Relaxed crystal structures

MgCrP4O12 (C2/c), relaxed in r2SCAN+U:
{"group": "C2/c", "cell": {"a": 12.267, "b": 8.253, "c": 9.935, "beta": 119.89}, "sites": [["Mg", "4e", 0, 0.5523, 0.25], ["Cr", "4c", 0.25, 0.25, 0], ["P", "8f", 0.0083, 0.2385, 0.475], ["P", "8f", 0.1972, 0.0056, 0.6903], ["O", "8f", 0.0332, 0.3803, 0.4053], ["O", "8f", 0.0321, 0.2605, 0.9067], ["O", "8f", 0.0918, 0.1242, 0.1628], ["O", "8f", 0.1312, 0.1259, 0.5463], ["O", "8f", 0.2008, 0.424, 0.8283], ["O", "8f", 0.2364, 0.0858, 0.84]]}

Cr5O12 (R-3), relaxed in r2SCAN+U:
{"group": "R-3", "cell": {"a": 8.707, "c": 22.707}, "sites": [["Cr", "6c", 0, 0, 0.1449], ["Cr", "6c", 0, 0, 0.3591], ["Cr", "18f", 0.2829, -0.0017, 0.2495], ["O", "18f", 0.1411, -0.064, 0.1945], ["O", "18f", 0.1863, 0.0072, 0.3101], ["O", "18f", 0.2104, 0.139, 0.0966], ["O", "18f", -0.0107, -0.1832, 0.41]]}

Cr2O5 (C2/m), relaxed in r2SCAN+U:
{"group": "C2/m", "cell": {"a": 9.175, "b": 5.4, "c": 12.89, "beta": 99.38}, "sites": [["Cr", "4i", 0.0746, 0, 0.1326], ["Cr", "4i", 0.2259, 0, 0.6129], ["Cr", "4i", 0.4275, 0, 0.2672], ["O", "2a", 0, 0, 0], ["O", "4i", 0.1583, 0, 0.4932], ["O", "4i", 0.2531, 0, 0.1457], ["O", "4i", 0.4106, 0, 0.6239], ["O", "8j", 0.0203, 0.2466, 0.1862], ["O", "8j", 0.173, 0.2485, 0.673]]}

CrP2O7 (P-1), relaxed in r2SCAN+U:
{"group": "P-1", "cell": {"a": 4.774, "b": 4.97, "c": 6.185, "alpha": 95.76, "beta": 105.78, "gamma": 116.39}, "sites": [["Cr", "1a", 0, 0, 0], ["P", "2i", 0.2385, 0.5611, 0.7522], ["O", "1g", 0, 0.5, 0.5], ["O", "2i", 0.1683, 0.7453, 0.9188], ["O", "2i", 0.1731, 0.2492, 0.797], ["O", "2i", 0.4074, 0.2518, 0.2512]]}

Cr5O12 (Pbcn), relaxed in r2SCAN+U:
{"group": "Pbcn", "cell": {"a": 12.155, "b": 8.873, "c": 8.926}, "sites": [["Cr", "8d", 0.3805, 0.25, 0.4601], ["Cr", "4c", 0, 0.4735, 0.25], ["Cr", "8d", 0.3533, 0.4021, 0.1201], ["O", "8d", 0.145, 0.086, 0.0988], ["O", "8d", 0.0578, 0.3693, 0.1214], ["O", "8d", 0.2646, 0.3272, 0.0037], ["O", "8d", 0.4051, 0.0817, 0.3245], ["O", "8d", 0.4749, 0.3323, 0.0848], ["O", "8d", 0.3192, 0.3659, 0.2946]]}

CrO(PO4) (Ama2), relaxed in r2SCAN+U:
{"group": "Ama2", "cell": {"a": 8.431, "b": 7.108, "c": 7.1}, "sites": [["Cr", "4b", 0.25, 0.2023, 0], ["P", "4a", 0, 0, 0.2988], ["O", "4b", 0.25, 0.0491, 0.8477], ["O", "8c", 0.098, 0.1309, 0.1746], ["O", "8c", 0.1002, 0.3774, 0.9283]]}

MgCr(O2)(PO4) (C2/m), relaxed in r2SCAN+U:
{"group": "C2/m", "cell": {"a": 9.484, "b": 8.712, "c": 4.717, "beta": 83.88}, "sites": [["Mg", "2c", 0, 0, 0.5], ["Mg", "2d", 0, 0.5, 0.5], ["Cr", "4i", 0.2562, 0, 0.1524], ["P", "4g", 0, 0.2486, 0], ["O", "8j", 0.092, 0.1495, 0.176], ["O", "8j", 0.4084, 0.1501, 0.2164], ["O", "4i", 0.2022, 0, 0.5645], ["O", "4i", 0.313, 0, 0.7469]]}

Cr2O3(PO4) (P1), relaxed in r2SCAN+U:
{"group": "P1", "cell": {"a": 4.936, "b": 5.083, "c": 6.473, "alpha": 96.05, "beta": 104.61, "gamma": 116.28}, "sites": [["Cr", "1a", 0, 0, 0], ["Cr", "1a", 0.7752, 0.4537, 0.2805], ["P", "1a", 0.2534, 0.5708, 0.7818], ["O", "1a", 0.0176, 0.516, 0.5435], ["O", "1a", 0.1819, 0.7469, 0.9439], ["O", "1a", 0.1797, 0.2588, 0.8174], ["O", "1a", 0.5893, 0.7448, 0.7701], ["O", "1a", 0.8424, 0.2613, 0.1073], ["O", "1a", 0.8438, 0.7718, 0.215], ["O", "1a", 0.4002, 0.2656, 0.2584]]}

Cr3O8 (P42/mcm), relaxed in r2SCAN+U:
{"group": "P4_2/mcm", "cell": {"a": 6.835, "c": 9.729}, "sites": [["Cr", "2b", 0, 0, 0.25], ["Cr", "4i", 0.2513, 0.2513, 0], ["O", "8o", 0.1449, 0.1449, 0.1439], ["O", "8n", 0.4771, 0.2133, 0]]}

Cr5O12 (R-3c), relaxed in r2SCAN+U:
{"group": "R-3c", "cell": {"a": 8.858, "c": 22.572}, "sites": [["Cr", "12c", 0, 0, 0.1421], ["Cr", "18e", 0.2835, 0, 0.25], ["O", "36f", 0.1624, -0.0307, 0.1914], ["O", "36f", 0.1908, 0.1598, 0.0921]]}
